Relaxed point defects in CaBe2B2O6 (P-1)

Each is one defect in a periodic cell, named by the atoms that it adds and removes. Nearby atoms may have rearranged, and its site needn't be the most stable one. Unless it was free, the lattice is the bulk crystal's, which may come from another functional.

One O vacancy (B18Be18Ca9O53, charge +2), loosely relaxed in r2SCAN:
98
Lattice="8.3956 -1.3663 5.5055 8.0983 -2.6537 -5.503 1.0251 9.4035 -5.5062" pbc="T T T"
O 9.259 5.895 -10.1
Ca 11.015 6.093 -8.261
Ca 6.235 5.983 -8.186
O 7.455 3.634 -6.895
O 12.186 3.594 -6.875
O 9.981 4.539 -6.871
O 5.094 7.575 -6.906
B 6.126 3.446 -6.658
B 10.839 3.502 -6.719
B 3.759 7.441 -6.696
B 8.417 -0.63 -6.476
O 10.243 2.225 -6.475
O 7.963 6.249 -6.45
O 12.65 6.194 -6.438
Be 8.519 4.699 -6.319
Be 13.231 4.668 -6.282
B 10.427 -0.638 -4.917
Be 5.396 2.087 -4.686
Be 14.728 2.087 -4.709
Be 10.07 2.173 -4.699
Be 2.986 6.082 -4.687
Be 7.726 6.127 -4.717
Be 12.432 6.113 -4.7
O 8.302 4.581 -4.603
O 13.025 4.597 -4.558
O 5.998 0.545 -4.53
O 10.69 0.63 -4.52
O 3.519 4.533 -4.549
O 10.849 -1.758 -4.364
B 17.138 3.236 -4.302
B 7.751 3.315 -4.332
B 12.443 3.337 -4.324
B 5.362 7.311 -4.334
B 10.094 7.304 -4.323
O 3.929 2.233 -4.17
O 8.607 2.254 -4.187
O 13.282 2.278 -4.158
O 11.095 3.227 -4.165
O 1.521 6.244 -4.156
O 6.261 6.305 -4.167
O 10.971 6.281 -4.165
O 6.22 -1.76 -4.106
O 15.798 3.13 -4.116
O 6.415 3.171 -4.111
O 4.028 7.158 -4.113
O 8.759 7.177 -4.106
Ca 16.932 0.715 -2.785
Ca 5.24 4.726 -2.787
Ca 9.947 4.695 -2.759
Ca 12.326 0.711 -2.689
Ca 7.57 0.796 -2.618
O 8.745 -1.66 -1.614
O 13.529 -1.798 -1.355
O 6.54 -0.852 -1.359
O 11.292 -0.918 -1.379
O 6.367 2.245 -1.372
O 11.103 2.25 -1.396
O 4.159 3.12 -1.407
O 8.874 3.115 -1.364
O 8.791 6.198 -1.373
O 11.298 7.131 -1.352
B 7.428 -1.878 -1.273
O 16.081 -0.929 -1.252
O 13.614 3.082 -1.278
O 6.631 7.177 -1.255
B 12.176 -1.938 -1.182
B 5.033 2.078 -1.221
B 9.772 2.109 -1.179
B 7.445 6.087 -1.174
O 4.479 0.812 -0.975
O 9.253 0.846 -0.851
O 14.018 0.785 -0.909
O 6.854 4.837 -0.937
O 11.59 4.821 -0.902
Be 5.077 -0.733 -0.844
Be 9.823 -0.705 -0.84
Be 14.555 -0.732 -0.777
O 1.735 2.11 -0.775
Be 7.423 3.313 -0.799
Be 12.148 3.274 -0.769
Be 2.817 3.504 -0.843
Be 9.869 7.206 -0.808
Be 15.638 -3.731 0.541
Be 4.323 0.685 0.756
Be 9.034 0.711 0.85
O 4.862 -0.81 0.899
O 9.601 -0.835 0.876
O 7.203 3.206 0.921
B 13.769 -2.051 1.221
B 6.664 1.93 1.184
B 11.429 1.888 1.273
O 12.432 -2.174 1.363
O 7.56 0.921 1.384
O 5.314 1.771 1.364
O 10.115 1.666 1.636
Ca 6.501 -0.707 2.683
Ca 11.254 -0.702 2.683
O 8.166 -0.609 4.651

One O vacancy (B18Be18Ca9O53), loosely relaxed in r2SCAN:
98
Lattice="8.3956 -1.3663 5.5055 8.0983 -2.6537 -5.503 1.0251 9.4035 -5.5062" pbc="T T T"
O 9.357 5.954 -10.07
Ca 6.268 6.126 -8.284
Ca 10.992 6.036 -8.238
O 7.438 3.593 -6.909
O 12.151 3.577 -6.871
O 5.092 7.605 -6.854
O 9.95 4.479 -6.819
B 10.808 3.432 -6.677
B 6.092 3.457 -6.726
B 3.748 7.465 -6.676
O 10.249 2.163 -6.43
O 7.914 6.2 -6.43
O 12.632 6.184 -6.399
Be 13.195 4.64 -6.29
Be 8.477 4.656 -6.315
Be 7.93 -1.848 -4.687
Be 5.331 2.117 -4.724
Be 9.999 2.054 -4.713
Be 14.775 2.085 -4.703
Be 2.984 6.101 -4.701
Be 7.715 6.109 -4.697
Be 12.47 6.091 -4.683
O 10.471 0.489 -4.602
O 5.94 0.603 -4.588
O 12.983 4.54 -4.558
O 3.572 4.572 -4.584
O 8.282 4.574 -4.581
B 9.89 -0.807 -4.356
B 7.696 3.316 -4.323
B 12.43 3.264 -4.311
B 17.16 3.328 -4.315
B 5.371 7.326 -4.298
B 10.119 7.327 -4.308
O 10.876 -1.745 -4.167
O 13.305 2.232 -4.176
O 3.863 2.259 -4.178
O 8.544 2.264 -4.16
O 6.35 3.209 -4.154
O 1.522 6.297 -4.161
O 6.482 -1.612 -4.055
O 11.087 3.105 -4.121
O 15.811 3.196 -4.148
O 6.261 6.308 -4.145
O 11.017 6.317 -4.125
O 4.033 7.157 -4.107
O 8.782 7.162 -4.12
Ca 7.607 0.62 -2.754
Ca 12.209 0.665 -2.804
Ca 9.939 4.694 -2.758
Ca 5.207 4.7 -2.746
O 1.705 2.229 -1.511
O 8.76 -1.769 -1.443
O 13.505 -1.813 -1.363
O 6.412 2.201 -1.406
O 11.13 2.224 -1.385
O 13.636 3.144 -1.368
O 8.774 6.244 -1.373
O 6.558 -0.887 -1.269
O 11.293 -0.92 -1.322
O 15.994 -0.897 -1.327
O 4.205 3.12 -1.303
O 8.918 3.119 -1.34
O 6.563 7.134 -1.313
O 11.281 7.138 -1.329
B 12.165 -1.953 -1.168
B 7.427 -1.929 -1.179
B 0.379 2.086 -1.218
B 5.07 2.077 -1.18
B 9.788 2.083 -1.191
B 7.433 6.094 -1.175
O 9.238 0.804 -0.955
O 13.921 0.824 -0.963
O 4.502 0.813 -0.912
O 6.88 4.82 -0.936
O 11.583 4.831 -0.925
Be 5.09 -0.712 -0.759
Be 9.82 -0.726 -0.82
Be 14.525 -0.701 -0.817
Be 2.714 3.262 -0.815
Be 7.449 3.282 -0.815
Be 12.175 3.301 -0.817
Be 9.817 7.316 -0.796
Be 4.267 0.74 0.816
Be 9.02 0.725 0.786
O 9.621 -0.805 0.906
O 7.246 3.201 0.921
O 4.869 -0.792 0.966
B 13.891 -2.058 1.218
B 6.682 1.935 1.187
B 11.399 1.938 1.163
O 7.555 0.897 1.335
O 10.053 1.819 1.317
O 12.567 -2.316 1.424
O 5.338 1.799 1.385
Ca 11.3 -0.73 2.736
Ca 8.91 3.32 2.744
Ca 6.556 -0.702 2.755
O 8.232 -0.546 4.583

One O vacancy (B18Be18Ca9O53, charge -2), loosely relaxed in r2SCAN:
98
Lattice="8.3956 -1.3663 5.5055 8.0983 -2.6537 -5.503 1.0251 9.4035 -5.5062" pbc="T T T"
O 9.349 5.908 -10.076
Ca 6.286 6.11 -8.299
Ca 10.978 6.32 -8.326
O 7.475 3.573 -6.913
O 12.174 3.624 -6.884
O 5.117 7.557 -6.859
O 9.977 4.583 -6.85
B 6.125 3.427 -6.72
B 10.818 3.524 -6.728
B 3.772 7.411 -6.692
O 7.683 0.404 -6.536
O 10.269 2.255 -6.481
O 7.868 6.19 -6.424
O 12.667 6.195 -6.388
Be 8.496 4.672 -6.341
Be 13.216 4.665 -6.299
B 8.711 -0.642 -6.249
Be 9.987 2.1 -4.766
Be 7.913 -1.838 -4.721
O 10.439 0.591 -4.677
Be 5.328 2.126 -4.693
Be 14.762 2.073 -4.683
Be 2.964 6.094 -4.676
Be 7.686 6.125 -4.685
Be 12.445 6.1 -4.683
O 3.589 4.573 -4.583
O 8.269 4.607 -4.57
B 9.636 -0.763 -4.514
O 5.898 0.618 -4.48
O 12.991 4.55 -4.55
O 10.804 -1.729 -4.433
B 12.424 3.279 -4.313
B 17.16 3.281 -4.297
B 7.684 3.352 -4.305
B 10.091 7.339 -4.321
B 5.34 7.352 -4.309
O 6.406 -1.646 -4.152
O 13.278 2.23 -4.178
O 3.85 2.266 -4.168
O 8.544 2.317 -4.155
O 15.797 3.186 -4.155
O 10.975 6.31 -4.159
O 11.079 3.148 -4.129
O 6.34 3.243 -4.127
O 1.493 6.231 -4.144
O 6.228 6.325 -4.14
O 4 7.187 -4.116
O 8.749 7.184 -4.11
Ca 12.026 0.594 -2.958
Ca 7.712 0.541 -2.842
Ca 9.946 4.688 -2.761
Ca 5.186 4.731 -2.734
O 1.762 2.332 -1.61
O 6.466 2.18 -1.41
O 11.143 2.187 -1.396
O 13.666 3.117 -1.368
O 8.781 6.179 -1.38
O 11.3 7.067 -1.36
O 13.531 -1.79 -1.311
O 6.583 -0.905 -1.309
O 11.288 -0.935 -1.338
O 4.269 3.132 -1.282
O 8.947 3.121 -1.309
O 6.592 7.128 -1.302
B 12.191 -1.942 -1.152
O 8.777 -1.839 -1.209
B 5.12 2.067 -1.217
B 9.799 2.069 -1.171
B 7.441 6.069 -1.173
B 7.43 -1.95 -1.124
O 4.544 0.793 -1.02
O 9.23 0.794 -0.937
O 13.976 0.808 -0.901
O 6.866 4.804 -0.938
O 11.601 4.781 -0.938
Be 5.109 -0.724 -0.798
Be 9.826 -0.722 -0.789
Be 2.742 3.277 -0.807
Be 7.463 3.27 -0.81
Be 12.198 3.266 -0.828
Be 9.828 7.278 -0.813
Be 14.61 -0.716 -0.712
Be 4.178 0.739 0.706
Be 9.006 0.731 0.796
O 4.845 -0.781 0.914
O 7.218 3.204 0.927
O 9.615 -0.783 0.959
B 11.398 1.946 1.149
B 13.835 -2.053 1.235
O 10.05 1.844 1.24
B 6.644 1.945 1.178
O 5.297 1.79 1.325
O 12.508 -2.301 1.45
O 7.545 0.93 1.368
Ca 11.232 -0.692 2.775
Ca 6.644 -0.644 2.842
Ca 8.91 3.065 2.872
O 8.295 -0.659 4.473

One O vacancy (B18Be18Ca9O53, charge -1, atomic moments summing to 0.5 μB), loosely relaxed in r2SCAN:
98
Lattice="8.3956 -1.3663 5.5055 8.0983 -2.6537 -5.503 1.0251 9.4035 -5.5062" pbc="T T T"
O 9.365 5.949 -10.074
Ca 6.284 6.134 -8.286
Ca 10.995 6.134 -8.253
O 7.449 3.588 -6.924
O 12.163 3.601 -6.89
O 9.963 4.522 -6.837
O 5.103 7.588 -6.846
B 6.099 3.447 -6.739
B 10.814 3.465 -6.717
B 3.757 7.45 -6.681
B 8.532 -0.593 -6.557
O 10.26 2.195 -6.497
O 7.895 6.195 -6.425
O 12.653 6.18 -6.389
Be 13.211 4.643 -6.295
Be 8.484 4.66 -6.329
Be 7.934 -1.83 -4.751
Be 10.006 2.065 -4.764
O 10.502 0.546 -4.703
Be 5.334 2.118 -4.723
Be 14.771 2.079 -4.7
Be 2.976 6.1 -4.697
Be 7.704 6.105 -4.694
Be 12.468 6.086 -4.68
O 5.927 0.608 -4.562
O 12.995 4.533 -4.557
O 3.582 4.576 -4.59
O 8.283 4.579 -4.582
B 5.492 -0.69 -4.279
B 9.827 -0.724 -4.26
B 7.698 3.317 -4.331
B 12.43 3.259 -4.316
B 17.162 3.322 -4.315
B 5.36 7.337 -4.301
B 10.114 7.327 -4.297
O 10.878 -1.705 -4.172
O 13.295 2.22 -4.176
O 3.864 2.262 -4.185
O 8.551 2.27 -4.188
O 6.353 3.217 -4.161
O 15.806 3.204 -4.162
O 1.509 6.28 -4.159
O 6.484 -1.615 -4.079
O 11.083 3.123 -4.145
O 6.247 6.312 -4.143
O 11.01 6.309 -4.13
O 4.02 7.171 -4.114
O 8.774 7.155 -4.112
Ca 12.088 0.602 -2.877
Ca 7.71 0.531 -2.815
Ca 5.209 4.699 -2.753
Ca 9.942 4.677 -2.768
O 1.718 2.238 -1.546
O 13.518 -1.814 -1.35
O 6.437 2.18 -1.415
O 11.131 2.212 -1.397
O 13.645 3.14 -1.375
O 8.783 6.205 -1.374
O 8.768 -1.797 -1.339
O 6.57 -0.891 -1.273
O 11.308 -0.918 -1.259
O 4.227 3.105 -1.34
O 8.928 3.117 -1.34
O 6.585 7.13 -1.311
O 11.292 7.121 -1.339
O 16.02 -0.916 -1.224
B 5.094 2.062 -1.207
B 9.789 2.077 -1.179
B 7.44 6.077 -1.178
B 7.427 -1.936 -1.144
B 12.18 -1.95 -1.142
O 13.935 0.821 -0.956
O 4.515 0.801 -0.937
O 9.234 0.808 -0.905
O 6.872 4.809 -0.945
O 11.587 4.817 -0.935
Be 5.101 -0.712 -0.765
Be 9.825 -0.716 -0.801
Be 14.545 -0.703 -0.791
Be 2.723 3.249 -0.83
Be 7.451 3.267 -0.827
Be 12.182 3.287 -0.828
Be 9.822 7.293 -0.811
Be 9.023 0.731 0.807
Be 4.231 0.751 0.799
O 7.244 3.206 0.915
O 4.861 -0.785 0.958
O 9.615 -0.798 0.957
B 6.677 1.944 1.189
B 11.406 1.944 1.16
O 10.064 1.831 1.314
O 12.566 -2.33 1.444
O 7.56 0.917 1.369
O 5.335 1.8 1.363
Ca 11.293 -0.714 2.742
Ca 6.575 -0.683 2.767
Ca 8.903 3.244 2.771
O 8.225 -0.609 4.521

One O vacancy (B18Be18Ca9O53, charge +1, atomic moments summing to 0.5 μB), loosely relaxed in r2SCAN:
98
Lattice="8.3956 -1.3663 5.5055 8.0983 -2.6537 -5.503 1.0251 9.4035 -5.5062" pbc="T T T"
O 9.292 5.908 -10.079
Ca 11.022 6.121 -8.285
Ca 6.238 6.011 -8.216
O 7.45 3.622 -6.899
O 12.176 3.595 -6.874
O 9.972 4.521 -6.881
O 5.089 7.583 -6.896
B 6.117 3.441 -6.673
B 10.829 3.479 -6.719
B 3.751 7.44 -6.701
O 10.262 2.201 -6.475
O 7.95 6.232 -6.453
B 8.465 -0.618 -6.434
O 12.65 6.198 -6.433
Be 8.514 4.687 -6.326
Be 13.219 4.666 -6.298
Be 7.464 -2.181 -4.851
B 10.129 -0.668 -4.801
Be 5.379 2.095 -4.688
Be 10.054 2.144 -4.69
Be 14.738 2.08 -4.712
Be 2.978 6.086 -4.697
Be 7.716 6.126 -4.722
Be 12.431 6.112 -4.701
O 3.524 4.541 -4.559
O 8.298 4.592 -4.603
O 13.018 4.59 -4.565
O 5.969 0.559 -4.535
O 10.658 0.634 -4.548
O 10.85 -1.739 -4.35
B 7.732 3.332 -4.327
B 12.438 3.328 -4.324
B 17.136 3.258 -4.308
B 5.356 7.322 -4.339
B 10.091 7.311 -4.323
O 3.915 2.239 -4.161
O 8.591 2.285 -4.165
O 13.285 2.274 -4.165
O 11.091 3.215 -4.156
O 1.511 6.251 -4.172
O 6.251 6.308 -4.188
O 10.963 6.28 -4.178
O 6.242 -1.741 -4.11
O 15.795 3.142 -4.129
O 6.392 3.197 -4.134
O 4.021 7.157 -4.117
O 8.753 7.182 -4.116
Ca 12.277 0.678 -2.752
Ca 16.95 0.692 -2.752
Ca 5.228 4.733 -2.782
Ca 9.937 4.694 -2.76
Ca 7.645 0.688 -2.718
O 8.755 -1.69 -1.551
O 13.532 -1.794 -1.352
O 11.297 -0.915 -1.356
O 6.417 2.203 -1.4
O 11.121 2.228 -1.395
O 4.216 3.129 -1.36
O 8.779 6.201 -1.373
O 11.281 7.116 -1.366
O 6.547 -0.869 -1.344
O 8.908 3.123 -1.336
O 13.622 3.095 -1.296
O 6.591 7.141 -1.318
B 7.431 -1.896 -1.248
B 12.182 -1.936 -1.178
O 16.089 -0.924 -1.217
B 5.075 2.073 -1.22
B 9.786 2.099 -1.177
B 7.433 6.079 -1.187
O 4.5 0.811 -0.981
O 9.25 0.838 -0.862
O 13.99 0.79 -0.92
O 1.79 2.082 -0.88
O 6.857 4.821 -0.938
O 11.587 4.814 -0.914
Be 5.082 -0.723 -0.83
Be 9.829 -0.706 -0.825
Be 14.569 -0.723 -0.775
Be 7.44 3.293 -0.81
Be 12.156 3.274 -0.782
Be 9.838 7.237 -0.824
Be 2.842 3.437 -0.746
Be 4.273 0.715 0.75
Be 9.032 0.714 0.847
O 4.855 -0.799 0.905
O 9.609 -0.829 0.893
O 7.217 3.202 0.919
B 13.77 -2.051 1.223
B 6.667 1.931 1.184
B 11.424 1.898 1.259
O 12.432 -2.189 1.383
O 7.562 0.919 1.381
O 5.321 1.775 1.355
O 10.104 1.694 1.586
Ca 6.517 -0.693 2.707
Ca 11.243 -0.673 2.738
O 8.174 -0.611 4.619
